Relaxed point defects in LiNbSSe (R3m)

Each is one defect in a periodic cell, named by the atoms that it adds and removes. Nearby atoms may have rearranged, and its site needn't be the most stable one. Unless it was free, the lattice is the bulk crystal's, which may come from another functional.

Nb in place of one Se atom (Li12Nb13S12Se11, charge -3), loosely relaxed in r2SCAN+rVV10:
48
Lattice="-6.8474 1.9767 -6.6404 -1.7118 -6.9183 -6.6404 -8.5592 0.9883 6.6404" pbc="T T T"
Li -8.565 -4.929 -12.97
Nb -8.534 -4.924 -10.13
Se -12.038 -2.976 -8.432
Se -8.514 -2.937 -8.403
Li -10.252 -3.951 -6.684
Li -6.858 -3.964 -6.562
Li -13.752 -3.92 -6.629
Li -3.411 -3.941 -6.57
Li -5.121 -0.98 -6.575
Li -8.466 -0.929 -6.614
S -10.225 -1.86 -5.263
S -12.029 -4.973 -5.201
S -8.599 -4.968 -5.138
S -5.127 -4.92 -5.085
S -1.694 -4.929 -5.059
S -13.722 -1.995 -5.126
S -6.816 -1.989 -5.094
S -3.427 -1.977 -5.082
S -8.527 0.999 -5.065
S -5.125 1.003 -5.075
Nb -10.419 -3.804 -3.725
Nb -13.674 -3.985 -3.552
Nb -11.936 -0.97 -3.584
Nb -8.546 -1.003 -3.551
Nb -6.919 -3.996 -3.495
Nb -3.402 -3.958 -3.495
Nb -5.126 -0.959 -3.498
Nb -15.413 -0.936 -3.541
Nb -10.27 1.981 -3.548
Nb -9.161 -5.266 -2.042
Se -11.866 -4.937 -1.759
Se -13.669 -1.966 -1.837
Se -10.246 -1.995 -1.845
Se -6.871 -2.031 -1.792
Se -3.405 -1.969 -1.792
Se -11.969 0.995 -1.846
Se -8.558 0.974 -1.81
Se -5.093 1.01 -1.761
Se -15.336 1.109 -1.769
Li -8.546 -3.004 0.034
Li -5.159 -2.987 -0.021
Li -10.309 -0.023 -0.01
Li -6.823 0.007 -0.034
Li -3.324 0.042 0.027
S -5 -1.015 1.383
S -8.603 -0.998 1.453
Nb -6.769 -0.194 2.924
Nb -10.268 0.016 3.117

Nb in place of one S atom (Li12Nb13S11Se12, charge +1), loosely relaxed in r2SCAN+rVV10:
48
Lattice="-6.8474 1.9767 -6.6404 -1.7118 -6.9183 -6.6404 -8.5592 0.9883 6.6404" pbc="T T T"
Li -8.537 -4.931 -13.238
Nb -8.528 -4.92 -10.185
Se -12.083 -2.905 -8.564
Se -8.526 -2.95 -8.471
Li -10.521 -3.522 -6.93
Li -6.704 -3.866 -6.711
Li -3.407 -3.953 -6.622
Li -13.736 -3.919 -6.648
Li -11.959 -0.971 -6.573
Li -8.556 -0.954 -6.594
Li -5.126 -0.974 -6.621
Nb -9.245 -5.341 -5.333
S -5.159 -4.964 -5.13
S -11.856 -4.93 -5.148
S -1.682 -4.913 -5.096
S -13.65 -1.952 -5.088
S -6.878 -1.985 -5.132
S -3.407 -1.968 -5.1
S -8.535 1.004 -5.063
S -5.095 1 -5.096
S -10.237 -1.984 -5.049
Nb -6.995 -4.038 -3.668
Nb -3.435 -3.949 -3.56
Nb -5.136 -0.997 -3.561
Nb -13.65 -3.943 -3.536
Nb -15.378 -0.953 -3.538
Nb -11.961 -0.975 -3.499
Nb -8.537 -0.971 -3.514
Nb -10.248 1.988 -3.514
Nb -10.316 -3.892 -3.409
Se -6.844 -2.097 -1.924
Se -3.422 -1.978 -1.854
Se -12.002 -4.972 -1.778
Se -8.57 -4.949 -1.785
Se -13.667 -1.963 -1.835
Se -15.439 0.978 -1.779
Se -8.463 1.042 -1.76
Se -5.103 1.007 -1.836
Se -10.224 -1.896 -1.731
Se -11.885 0.981 -1.729
Li -6.603 -0.431 -0.299
Li -8.549 -3.019 -0.006
Li -10.269 -0.007 0.003
Li -3.399 -0.006 0.046
S -8.484 -0.886 1.497
S -5.128 -0.955 1.592
Nb -10.252 0.013 3.095
Nb -6.817 -0.066 3.237

Nb in place of one S atom (Li12Nb13S11Se12, charge +3), loosely relaxed in r2SCAN+rVV10:
48
Lattice="-6.8474 1.9767 -6.6404 -1.7118 -6.9183 -6.6404 -8.5592 0.9883 6.6404" pbc="T T T"
Nb -8.503 -4.906 -10.171
Se -12.094 -2.888 -8.599
Se -8.507 -2.952 -8.439
Li -10.536 -3.488 -6.986
Li -6.665 -3.839 -6.696
Li -3.429 -3.968 -6.612
Li -13.719 -3.907 -6.64
Li -11.963 -0.979 -6.585
Li -5.149 -0.978 -6.613
Li -8.52 -0.931 -6.595
Li -6.863 1.965 -6.596
Nb -9.334 -5.388 -5.418
S -5.166 -4.957 -5.091
S -11.859 -4.909 -5.141
S -1.68 -4.924 -5.108
S -13.653 -1.954 -5.078
S -10.227 -1.994 -5.071
S -6.876 -1.994 -5.092
S -3.408 -1.967 -5.087
S -5.103 1.007 -5.109
S -8.538 1.001 -5.032
Nb -7.107 -4.101 -3.655
Nb -13.67 -3.958 -3.536
Nb -3.375 -3.953 -3.544
Nb -15.402 -0.966 -3.538
Nb -11.928 -0.962 -3.516
Nb -8.572 -0.989 -3.503
Nb -5.116 -0.946 -3.545
Nb -10.278 1.966 -3.503
Nb -10.264 -3.883 -3.411
Se -6.836 -2.115 -1.958
Se -13.653 -1.956 -1.859
Se -11.987 -4.961 -1.797
Se -3.41 -1.97 -1.844
Se -15.421 0.985 -1.802
Se -5.096 1.023 -1.803
Se -8.583 -4.958 -1.735
Se -10.234 -1.91 -1.727
Se -11.903 0.976 -1.732
Se -8.466 1.04 -1.741
Li -6.573 -0.457 -0.351
Li -8.531 -3.011 0.007
Li -10.288 -0.014 0.008
Li -3.363 0.017 0.045
S -8.469 -0.896 1.5
S -5.126 -0.948 1.574
Nb -10.264 0.005 3.101
Nb -6.785 -0.023 3.227

Nb in place of one S atom (Li12Nb13S11Se12, charge +5), loosely relaxed in r2SCAN+rVV10:
48
Lattice="-6.8474 1.9767 -6.6404 -1.7118 -6.9183 -6.6404 -8.5592 0.9883 6.6404" pbc="T T T"
Nb -8.562 -4.947 -10.145
Se -12.021 -2.919 -8.481
Se -8.546 -3.012 -8.301
Li -10.962 -4.328 -6.917
Li -6.16 -4.253 -6.944
Li -8.547 -0.59 -6.83
Li -13.794 -3.894 -6.562
Nb -8.581 -3.286 -5.66
S -10.452 -1.972 -5.129
S -6.698 -1.968 -5.136
S -8.556 1.012 -5.073
S -5.136 1.011 -5.053
S -12.023 -4.982 -5.008
S -5.098 -4.948 -5.05
S -1.691 -4.928 -4.985
S -3.382 -2.001 -5.035
S -13.726 -1.947 -5.039
Nb -6.905 -4.023 -3.559
Nb -8.577 -1.037 -3.633
Nb -11.991 -0.892 -3.554
Nb -10.197 -4.035 -3.531
Nb -3.415 -3.958 -3.477
Nb -13.733 -3.945 -3.485
Nb -15.397 -0.95 -3.475
Nb -5.13 -0.989 -3.53
Nb -10.286 1.997 -3.528
Se -10.254 -2.003 -1.895
Se -6.891 -2.014 -1.898
Se -8.558 0.903 -1.878
Se -11.985 -4.932 -1.806
Se -8.547 -4.939 -1.802
Se -3.465 -1.979 -1.791
Se -13.609 -1.894 -1.842
Se -5.168 0.939 -1.803
Se -15.339 1.017 -1.766
Se -11.947 1.026 -1.794
Li -5.294 -2.863 -0.024
Li -6.901 -0.057 -0.033
Li -3.418 -0.028 0.022
Li -13.529 0.08 0
Li -10.254 -5.867 0.052
Li -11.865 -2.972 0.079
Li -8.588 -2.955 0.07
Li -10.294 -0.097 0.058
S -5.169 -0.88 1.535
S -8.535 -0.951 1.596
Nb -6.841 -0.003 3.146
Nb -10.256 -0.024 3.17

Nb in place of one S atom (Li12Nb13S11Se12, charge -1, atomic moments summing to 1.4 μB), relaxed in r2SCAN+rVV10:
48
Lattice="-6.8474 1.9767 -6.6404 -1.7118 -6.9183 -6.6404 -8.5592 0.9883 6.6404" pbc="T T T"
Nb -8.524 -4.918 -10.187
Se -12.054 -2.904 -8.536
Se -8.52 -2.931 -8.497
Li -10.415 -3.441 -6.888
Li -6.908 -3.983 -6.626
Li -3.442 -3.967 -6.634
Li -17.089 -3.938 -6.622
Li -13.716 -3.919 -6.648
Li -11.95 -0.971 -6.564
Li -5.157 -0.997 -6.635
Li -8.53 -0.949 -6.582
Nb -9.349 -5.399 -5.366
S -11.891 -4.921 -5.159
S -5.173 -4.963 -5.124
S -1.69 -4.919 -5.127
S -13.649 -1.951 -5.093
S -6.885 -1.998 -5.125
S -3.426 -1.978 -5.131
S -8.525 1.008 -5.07
S -5.105 0.997 -5.126
S -10.245 -1.935 -5.037
Nb -6.995 -4.037 -3.646
Nb -13.659 -3.945 -3.553
Nb -3.426 -3.945 -3.572
Nb -15.385 -0.958 -3.555
Nb -5.132 -0.993 -3.573
Nb -11.968 -0.975 -3.477
Nb -8.539 -0.949 -3.494
Nb -10.228 1.977 -3.494
Nb -10.312 -3.869 -3.438
Se -6.83 -2.074 -1.896
Se -3.413 -1.972 -1.86
Se -5.085 0.999 -1.86
Se -12 -4.969 -1.803
Se -8.575 -4.95 -1.797
Se -13.708 -1.986 -1.814
Se -15.434 0.982 -1.804
Se -10.227 -1.892 -1.709
Se -11.884 0.979 -1.707
Se -8.433 1.057 -1.724
Li -6.472 -0.384 -0.252
Li -8.539 -3 -0.005
Li -10.253 0.004 0
Li -3.375 0.006 0.058
S -8.495 -0.92 1.485
S -5.085 -0.985 1.601
Nb -10.275 0 3.066
Nb -6.793 -0.069 3.203

Nb in place of one S atom (Li12Nb13S11Se12, charge -3), loosely relaxed in r2SCAN+rVV10:
48
Lattice="-6.8474 1.9767 -6.6404 -1.7118 -6.9183 -6.6404 -8.5592 0.9883 6.6404" pbc="T T T"
Nb -8.563 -4.986 -10.188
Se -11.915 -3.017 -8.356
Se -8.527 -3.046 -8.351
Li -6.357 -4.106 -6.809
Li -10.719 -4.246 -6.72
Li -8.533 -0.952 -6.695
Li -13.783 -3.904 -6.632
Nb -8.56 -3.871 -5.274
S -10.274 -1.96 -5.185
S -6.842 -1.972 -5.17
S -12.101 -4.971 -5.058
S -5.026 -4.965 -5.096
S -1.684 -4.943 -5.07
S -13.717 -1.95 -5.102
S -3.406 -2.005 -5.108
S -8.54 1.004 -5.149
S -5.131 0.974 -5.124
Nb -11.976 -0.947 -3.577
Nb -8.568 -0.948 -3.606
Nb -6.673 -3.962 -3.525
Nb -3.395 -3.974 -3.486
Nb -13.746 -3.932 -3.518
Nb -10.454 -3.912 -3.522
Nb -15.414 -0.951 -3.512
Nb -5.145 -1.015 -3.539
Nb -10.242 1.965 -3.545
Se -8.57 -4.827 -1.891
Se -12.028 1.053 -1.869
Se -3.431 -1.974 -1.782
Se -13.644 -1.898 -1.832
Se -10.267 -1.905 -1.824
Se -6.866 -1.942 -1.81
Se -8.528 0.948 -1.832
Se -5.154 0.954 -1.809
Se -15.358 1.062 -1.833
Se -12.088 -4.985 -1.716
Li -10.214 -5.883 -0.013
Li -11.881 -2.987 0.034
Li -8.548 -2.912 0.044
Li -5.196 -2.898 0.001
Li -13.669 0.031 0.008
Li -10.315 -0.011 0.03
Li -3.424 -0.041 0.056
Li -6.883 0.196 0.071
S -8.567 -0.925 1.526
S -5.17 -0.915 1.51
Nb -6.88 0.179 2.994
Nb -10.298 -0.007 3.132

Nb in place of one S atom (Li12Nb13S11Se12, charge +2, atomic moments summing to 0.8 μB), loosely relaxed in r2SCAN+rVV10:
48
Lattice="-6.8474 1.9767 -6.6404 -1.7118 -6.9183 -6.6404 -8.5592 0.9883 6.6404" pbc="T T T"
Li -8.55 -4.939 -13.236
Nb -8.523 -4.917 -10.177
Se -12.086 -2.904 -8.561
Se -8.517 -2.949 -8.461
Li -10.511 -3.494 -6.961
Li -6.671 -3.845 -6.709
Li -3.416 -3.966 -6.613
Li -13.733 -3.917 -6.641
Li -11.964 -0.978 -6.579
Li -5.141 -0.97 -6.613
Li -8.536 -0.938 -6.603
Nb -9.321 -5.384 -5.388
S -11.87 -4.923 -5.152
S -5.168 -4.965 -5.111
S -1.684 -4.916 -5.09
S -13.657 -1.957 -5.09
S -10.233 -1.984 -5.061
S -6.884 -1.99 -5.11
S -3.41 -1.969 -5.093
S -8.535 1.004 -5.052
S -5.099 0.999 -5.091
Nb -6.983 -4.028 -3.626
Nb -5.133 -0.992 -3.552
Nb -13.656 -3.944 -3.534
Nb -3.427 -3.947 -3.55
Nb -15.38 -0.958 -3.536
Nb -11.959 -0.976 -3.511
Nb -8.556 -0.974 -3.51
Nb -10.257 1.977 -3.51
Nb -10.291 -3.889 -3.419
Se -6.846 -2.099 -1.921
Se -11.987 -4.965 -1.789
Se -8.571 -4.951 -1.778
Se -13.66 -1.96 -1.841
Se -3.417 -1.975 -1.846
Se -15.426 0.986 -1.791
Se -5.098 1.014 -1.825
Se -10.234 -1.903 -1.74
Se -11.896 0.974 -1.741
Se -8.466 1.04 -1.746
Li -6.567 -0.437 -0.326
Li -8.546 -3.019 0.003
Li -10.294 -0.018 0.004
Li -3.374 0.002 0.038
S -8.487 -0.901 1.492
S -5.124 -0.954 1.582
Nb -10.254 0.011 3.099
Nb -6.801 -0.047 3.226

Nb in place of one S atom (Li12Nb13S11Se12, charge +4, atomic moments summing to 0.8 μB), loosely relaxed in r2SCAN+rVV10:
48
Lattice="-6.8474 1.9767 -6.6404 -1.7118 -6.9183 -6.6404 -8.5592 0.9883 6.6404" pbc="T T T"
Nb -8.568 -4.947 -10.164
Se -12.006 -2.925 -8.479
Se -8.536 -3.026 -8.342
Li -10.929 -4.346 -6.917
Li -6.19 -4.235 -6.94
Li -8.541 -0.626 -6.829
Li -13.773 -3.895 -6.558
Nb -8.631 -3.355 -5.655
S -5.107 -4.948 -5.056
S -10.456 -1.987 -5.126
S -6.728 -1.981 -5.117
S -8.561 1.008 -5.096
S -5.126 1.008 -5.065
S -12.014 -4.986 -4.998
S -1.689 -4.925 -5.009
S -3.382 -1.996 -5.047
S -13.719 -1.944 -5.041
Nb -8.559 -1.02 -3.63
Nb -10.209 -4.04 -3.498
Nb -6.902 -4.023 -3.545
Nb -3.411 -3.958 -3.488
Nb -13.728 -3.943 -3.485
Nb -15.401 -0.953 -3.475
Nb -5.113 -0.981 -3.537
Nb -11.985 -0.888 -3.545
Nb -10.286 1.992 -3.533
Se -10.25 -1.99 -1.889
Se -6.873 -1.996 -1.896
Se -8.552 0.903 -1.886
Se -11.998 -4.934 -1.793
Se -8.541 -4.934 -1.783
Se -3.46 -1.985 -1.792
Se -13.613 -1.894 -1.837
Se -5.172 0.946 -1.807
Se -15.34 1.017 -1.764
Se -11.95 1.032 -1.79
Li -10.251 -5.873 0.047
Li -5.288 -2.861 -0.02
Li -6.906 0.013 -0.011
Li -3.425 -0.03 0.018
Li -13.555 0.064 0.011
Li -11.876 -2.965 0.07
Li -8.577 -2.94 0.069
Li -10.293 -0.095 0.058
S -5.175 -0.878 1.533
S -8.533 -0.942 1.593
Nb -10.255 -0.027 3.168
Nb -6.841 0.01 3.151

Nb in place of one S atom (Li12Nb13S11Se12, charge -2, atomic moments summing to 0.6 μB), loosely relaxed in r2SCAN+rVV10:
48
Lattice="-6.8474 1.9767 -6.6404 -1.7118 -6.9183 -6.6404 -8.5592 0.9883 6.6404" pbc="T T T"
Nb -8.53 -4.92 -10.184
Se -12.052 -2.913 -8.531
Se -8.517 -2.927 -8.489
Li -10.386 -3.431 -6.864
Li -6.937 -3.996 -6.61
Li -3.453 -3.977 -6.638
Li -17.082 -3.934 -6.634
Li -13.71 -3.918 -6.645
Li -11.95 -0.972 -6.576
Li -5.171 -1.002 -6.64
Li -8.52 -0.938 -6.583
Nb -9.377 -5.415 -5.329
S -11.901 -4.918 -5.15
S -5.176 -4.974 -5.119
S -1.692 -4.924 -5.135
S -13.649 -1.951 -5.098
S -6.895 -1.995 -5.12
S -3.444 -1.99 -5.145
S -10.244 -1.901 -5.054
S -8.515 1.013 -5.088
S -5.11 0.997 -5.134
Nb -7.012 -4.046 -3.654
Nb -3.425 -3.953 -3.573
Nb -13.658 -3.95 -3.558
Nb -15.386 -0.954 -3.561
Nb -5.137 -0.989 -3.575
Nb -10.313 -3.83 -3.468
Nb -11.96 -0.97 -3.481
Nb -8.55 -0.917 -3.489
Nb -10.207 1.95 -3.489
Se -6.835 -2.068 -1.892
Se -3.419 -1.976 -1.861
Se -5.082 0.999 -1.853
Se -11.995 -4.969 -1.816
Se -8.59 -4.959 -1.81
Se -13.72 -1.993 -1.803
Se -15.43 0.988 -1.819
Se -10.23 -1.884 -1.692
Se -11.878 0.972 -1.69
Se -8.426 1.059 -1.693
Li -6.446 -0.363 -0.226
Li -8.535 -2.993 -0.001
Li -10.25 0.006 0.016
Li -3.359 0.009 0.056
S -8.498 -0.928 1.494
S -5.052 -1.001 1.582
Nb -10.3 -0.013 3.055
Nb -6.756 -0.087 3.169

Se in place of one Li atom (Li11Nb12S12Se13, charge +1), loosely relaxed in r2SCAN+rVV10:
48
Lattice="-6.8474 1.9767 -6.6404 -1.7118 -6.9183 -6.6404 -8.5592 0.9883 6.6404" pbc="T T T"
Nb -8.615 -4.923 -10.269
Se -8.529 -2.968 -8.505
Se -11.974 -2.954 -8.413
Li -13.764 -3.964 -6.669
Li -8.53 -1.038 -6.656
Li -10.247 -3.974 -6.645
Li -6.843 -3.953 -6.628
Li -3.464 -4.009 -6.644
Li -11.945 -0.957 -6.625
Li -5.177 -0.961 -6.647
Se -2.262 -6.634 -6.252
S -11.976 -4.945 -5.169
S -13.664 -1.946 -5.156
S -8.532 -4.936 -5.117
S -5.131 -4.943 -5.099
S -10.268 -1.994 -5.113
S -6.835 -1.988 -5.098
S -3.442 -1.988 -5.124
S -5.069 0.918 -5.062
S -1.671 -4.698 -4.974
S -8.764 0.814 -4.941
Nb -10.26 -3.959 -3.588
Nb -13.705 -3.924 -3.621
Nb -11.987 -0.994 -3.552
Nb -6.839 -3.956 -3.532
Nb -3.474 -3.926 -3.514
Nb -8.567 -1.097 -3.495
Nb -5.108 -1.012 -3.533
Nb -15.329 -0.943 -3.545
Nb -10.323 2.022 -3.497
Se -12.037 -4.908 -2.021
Se -15.402 0.996 -1.857
Se -5.142 1.024 -1.904
Se -8.555 -4.923 -1.843
Se -13.673 -1.993 -1.836
Se -10.294 -2.017 -1.813
Se -6.798 -1.984 -1.798
Se -3.385 -1.942 -1.812
Se -11.999 0.968 -1.819
Se -8.546 0.979 -1.843
Li -8.501 -2.944 -0.046
Li -10.278 -0.01 -0.02
Li -6.822 0.024 0.001
Li -3.411 0.04 0.01
S -8.52 -0.957 1.511
S -5.139 -0.966 1.552
Nb -10.269 -0.015 3.045
Nb -6.855 0.029 3.103

Se in place of one Li atom (Li11Nb12S12Se13, charge +3), loosely relaxed in r2SCAN+rVV10:
48
Lattice="-6.8474 1.9767 -6.6404 -1.7118 -6.9183 -6.6404 -8.5592 0.9883 6.6404" pbc="T T T"
Se -8.594 -4.945 -12.925
Nb -8.587 -4.94 -10.244
Se -8.561 -2.972 -8.526
Se -11.986 -2.934 -8.422
Li -13.677 -3.952 -6.676
Li -6.904 -3.963 -6.657
Li -8.58 -1.023 -6.673
Li -10.256 -3.966 -6.634
Li -11.927 -0.947 -6.617
S -13.673 -1.945 -5.168
S -11.978 -4.917 -5.098
S -8.564 -4.931 -5.103
S -5.166 -4.917 -5.139
S -10.272 -1.985 -5.08
S -6.853 -1.986 -5.141
S -3.451 -1.975 -5.102
S -1.733 -4.738 -5.012
S -8.773 0.882 -4.965
S -4.983 0.897 -5.011
Nb -13.698 -3.858 -3.564
Nb -15.348 -1.008 -3.565
Nb -10.263 -3.957 -3.541
Nb -6.866 -3.938 -3.548
Nb -3.507 -3.947 -3.54
Nb -8.512 -1.069 -3.522
Nb -12.017 -0.993 -3.549
Nb -5.187 -1.035 -3.537
Nb -10.334 2.077 -3.521
Se -12.014 -4.931 -1.887
Se -15.409 0.965 -1.887
Se -8.558 0.999 -1.869
Se -5.153 1.012 -1.886
Se -8.546 -4.935 -1.839
Se -13.701 -1.968 -1.803
Se -10.286 -1.968 -1.835
Se -6.832 -1.974 -1.778
Se -3.413 -1.959 -1.844
Se -11.99 0.986 -1.835
Li -12.019 -2.951 -0.036
Li -8.547 -2.933 -0.048
Li -13.708 -0.007 -0.038
Li -10.282 0.015 -0.014
Li -6.857 0.04 0.01
Li -3.487 0.017 -0.021
S -8.55 -0.975 1.539
S -5.153 -0.965 1.557
Nb -10.268 0.015 3.07
Nb -6.86 0.027 3.095

Se in place of one Li atom (Li11Nb12S12Se13, charge -1), loosely relaxed in r2SCAN+rVV10:
48
Lattice="-6.8474 1.9767 -6.6404 -1.7118 -6.9183 -6.6404 -8.5592 0.9883 6.6404" pbc="T T T"
Nb -8.548 -5.038 -9.984
Se -12.03 -2.996 -8.39
Se -8.506 -2.944 -8.329
Li -13.837 -3.983 -6.661
Li -10.256 -3.962 -6.682
Li -6.794 -3.955 -6.601
Li -3.72 -3.731 -6.6
Li -8.469 -0.872 -6.582
Li -5.197 -0.898 -6.597
S -12.016 -4.982 -5.243
S -8.486 -4.975 -5.207
S -13.72 -1.972 -5.165
S -10.229 -1.936 -5.189
S -6.814 -1.969 -5.082
S -3.464 -2.021 -5.085
S -5.229 0.988 -5.062
S -5.098 -4.951 -5.012
S -8.522 0.945 -4.931
S -1.715 -5.009 -4.68
Nb -10.223 -3.958 -3.724
Nb -6.829 -3.974 -3.561
Nb -13.756 -3.944 -3.628
Nb -11.974 -1.019 -3.604
Nb -15.342 -0.972 -3.489
Nb -8.565 -1.034 -3.507
Nb -5.113 -0.981 -3.498
Nb -10.266 1.945 -3.48
Nb -3.463 -3.943 -3.397
Se -11.973 -5.008 -2.23
Se -8.542 -4.956 -1.981
Se -10.286 -2.051 -1.917
Se -13.644 -2.007 -1.858
Se -12.02 0.939 -1.854
Se -15.376 1.034 -1.86
Se -6.83 -2.022 -1.81
Se -3.354 -1.918 -1.788
Se -8.596 0.901 -1.71
Se -5.017 0.958 -1.742
Se -10.985 -4.698 -0.07
Li -8.754 -3.16 0.003
Li -5.124 -2.957 -0.019
Li -10.305 -0.09 -0.035
Li -6.789 -0.061 -0.026
Li -3.175 0.04 0.112
S -8.525 -1.08 1.445
S -5.071 -0.997 1.517
Nb -10.236 -0.113 2.978
Nb -6.843 -0.028 3.023

Se in place of one Li atom (Li11Nb12S12Se13, charge -3), loosely relaxed in r2SCAN+rVV10:
48
Lattice="-6.8474 1.9767 -6.6404 -1.7118 -6.9183 -6.6404 -8.5592 0.9883 6.6404" pbc="T T T"
Nb -8.567 -4.983 -9.973
Se -12.041 -2.987 -8.418
Se -8.513 -2.915 -8.273
Li -14.05 -3.91 -6.656
Li -10.287 -3.949 -6.686
Li -3.21 -4.226 -6.562
Li -6.723 -3.947 -6.625
Li -8.465 -0.859 -6.58
Li -5.179 -0.944 -6.605
S -12.072 -4.955 -5.26
S -8.512 -4.959 -5.259
S -10.252 -1.918 -5.193
S -5.014 -4.98 -5.094
S -3.473 -2.03 -5.106
S -13.755 -1.947 -5.15
S -6.822 -1.94 -5.099
S -5.238 0.946 -4.998
S -8.532 0.935 -4.895
S -1.717 -4.908 -4.702
Nb -6.784 -3.966 -3.656
Nb -10.285 -3.946 -3.742
Nb -13.782 -3.939 -3.639
Nb -11.978 -1.008 -3.589
Nb -8.589 -1.051 -3.489
Nb -5.118 -0.995 -3.471
Nb -15.393 -0.942 -3.463
Nb -10.279 1.954 -3.493
Nb -3.432 -3.921 -3.394
Se -12.026 -4.899 -2.119
Se -8.517 -4.919 -2.101
Se -10.311 -2.085 -1.869
Se -12.034 0.965 -1.859
Se -15.39 1.095 -1.877
Se -6.847 -2.057 -1.816
Se -13.651 -1.989 -1.83
Se -3.369 -1.916 -1.748
Se -8.616 0.908 -1.707
Se -5.042 0.97 -1.731
Se -10.364 -5.327 -0.124
Li -5.167 -2.961 -0.004
Li -10.337 -0.068 -0.003
Li -6.815 -0.062 -0.034
Li -8.799 -3.227 0.052
Li -3.033 0.038 0.052
S -8.578 -1.047 1.448
S -5.068 -0.997 1.486
Nb -10.29 -0.024 3.01
Nb -6.847 -0.022 2.981

Se in place of one Li atom (Li11Nb12S12Se13, charge +2, atomic moments summing to 0.8 μB), loosely relaxed in r2SCAN+rVV10:
48
Lattice="-6.8474 1.9767 -6.6404 -1.7118 -6.9183 -6.6404 -8.5592 0.9883 6.6404" pbc="T T T"
Nb -8.597 -4.943 -10.271
Se -8.545 -2.977 -8.53
Se -11.977 -2.934 -8.422
Li -13.692 -3.94 -6.666
Li -8.565 -1.049 -6.67
Li -10.25 -3.965 -6.632
Li -6.874 -3.956 -6.642
Li -11.938 -0.951 -6.616
Se -7.132 1.898 -6.288
S -13.666 -1.941 -5.157
S -11.967 -4.924 -5.123
S -8.554 -4.928 -5.102
S -5.149 -4.915 -5.124
S -10.269 -1.989 -5.09
S -6.84 -1.982 -5.124
S -3.444 -1.975 -5.111
S -1.705 -4.729 -5.018
S -8.785 0.867 -4.961
S -4.979 0.911 -5.024
Nb -13.682 -3.887 -3.579
Nb -15.355 -0.977 -3.566
Nb -11.999 -0.983 -3.551
Nb -10.265 -3.957 -3.548
Nb -6.862 -3.943 -3.53
Nb -3.479 -3.929 -3.533
Nb -8.525 -1.074 -3.517
Nb -5.148 -1.023 -3.531
Nb -10.337 2.066 -3.515
Se -12.028 -4.91 -1.921
Se -15.403 0.958 -1.897
Se -8.552 0.999 -1.866
Se -5.149 1.024 -1.894
Se -8.564 -4.941 -1.814
Se -13.686 -1.964 -1.822
Se -10.282 -1.974 -1.83
Se -6.821 -1.972 -1.783
Se -3.397 -1.952 -1.823
Se -11.99 0.988 -1.829
Li -12.002 -2.964 -0.026
Li -8.547 -2.94 -0.028
Li -13.712 0.008 -0.024
Li -10.281 0.005 -0.008
Li -6.853 0.042 0.008
Li -3.494 0.045 -0.029
S -8.545 -0.962 1.521
S -5.154 -0.96 1.55
Nb -10.269 0.013 3.066
Nb -6.862 0.028 3.098

Se in place of one Nb atom (Li12Nb11S12Se13, charge +1, atomic moments summing to 1.6 μB), loosely relaxed in r2SCAN+rVV10:
48
Lattice="-6.8474 1.9767 -6.6404 -1.7118 -6.9183 -6.6404 -8.5592 0.9883 6.6404" pbc="T T T"
Li -8.485 -4.959 -13.148
Se -9.249 -4.528 -10.131
Se -11.97 -2.972 -8.457
Se -8.491 -2.865 -8.439
Li -6.823 -4.029 -6.666
Li -3.453 -3.954 -6.662
Li -13.71 -4.016 -6.607
Li -10.257 -3.985 -6.624
Li -11.996 -0.996 -6.632
Li -8.558 -1.013 -6.602
Li -5.129 -0.964 -6.616
S -8.667 0.915 -5.161
S -11.943 -4.949 -5.106
S -8.541 -4.933 -5.102
S -5.132 -4.935 -5.11
S -13.694 -1.999 -5.09
S -10.297 -2 -5.126
S -6.833 -1.985 -5.098
S -3.412 -1.982 -5.108
S -5.053 0.94 -5.119
Nb -8.616 -1.065 -3.56
Nb -15.377 -0.879 -3.571
Nb -10.346 1.963 -3.551
Nb -13.648 -4.009 -3.538
Nb -10.254 -3.953 -3.537
Nb -6.838 -3.966 -3.542
Nb -3.419 -3.91 -3.544
Nb -11.988 -1.001 -3.548
Nb -5.079 -0.994 -3.544
Se -13.696 -1.987 -1.861
Se -6.821 -1.972 -1.858
Se -11.929 -4.955 -1.821
Se -8.535 -4.939 -1.826
Se -10.282 -1.976 -1.806
Se -3.401 -1.98 -1.83
Se -8.623 0.913 -1.802
Se -15.398 1.023 -1.807
Se -11.996 0.972 -1.844
Se -5.071 0.953 -1.809
Li -3.482 0.039 -0.051
Li -8.464 -2.919 -0.043
Li -10.34 -0.002 0.048
Li -6.755 0.054 -0.033
S -10.22 -3.81 1.459
S -5.158 -1.005 1.541
S -8.538 -0.925 1.483
Nb -10.257 0.001 3.096
Nb -6.863 0.006 3.094

Se in place of one Nb atom (Li12Nb11S12Se13, charge +3), loosely relaxed in r2SCAN+rVV10:
48
Lattice="-6.8474 1.9767 -6.6404 -1.7118 -6.9183 -6.6404 -8.5592 0.9883 6.6404" pbc="T T T"
Li -8.524 -4.848 -13.132
Se -11.933 -2.966 -8.522
Se -8.551 -2.86 -8.487
Li -13.615 -3.891 -6.702
Li -10.187 -3.891 -6.662
Li -6.875 -3.901 -6.657
Li -8.554 -1.036 -6.689
Li -5.176 -1.003 -6.674
Li -11.994 -1.015 -6.642
S -11.913 -4.957 -5.149
S -8.535 -4.919 -5.107
S -5.111 -4.937 -5.074
S -1.714 -4.783 -5.11
S -13.731 -1.979 -5.072
S -10.297 -1.986 -5.097
S -6.842 -1.986 -5.117
S -3.44 -1.934 -5.127
S -8.695 0.928 -5.144
Nb -13.567 -4.012 -3.569
Nb -10.393 1.936 -3.561
Nb -10.267 -3.966 -3.546
Nb -6.851 -3.931 -3.539
Nb -3.367 -3.823 -3.544
Nb -8.597 -1.062 -3.548
Nb -12.002 -0.983 -3.549
Nb -5.121 -1.003 -3.544
Nb -15.458 -0.854 -3.542
Se -6.861 1.18 -3.475
Se -13.725 -1.989 -1.884
Se -11.932 -4.957 -1.806
Se -8.534 -4.919 -1.823
Se -10.294 -1.983 -1.846
Se -6.843 -1.975 -1.806
Se -3.426 -1.931 -1.809
Se -12.005 0.971 -1.819
Se -8.683 0.951 -1.809
Se -5 0.994 -1.806
Se -15.39 1.067 -1.819
Li -11.985 -2.955 -0.007
Li -8.597 -2.935 0.001
Li -6.857 0.034 0.014
Li -3.424 0.029 0.035
Li -10.318 -0.062 0.052
S -5.18 -1.005 1.521
S -8.547 -0.919 1.532
S -13.533 1.962 1.482
Nb -10.277 0.025 3.097
Nb -6.841 0.037 3.1
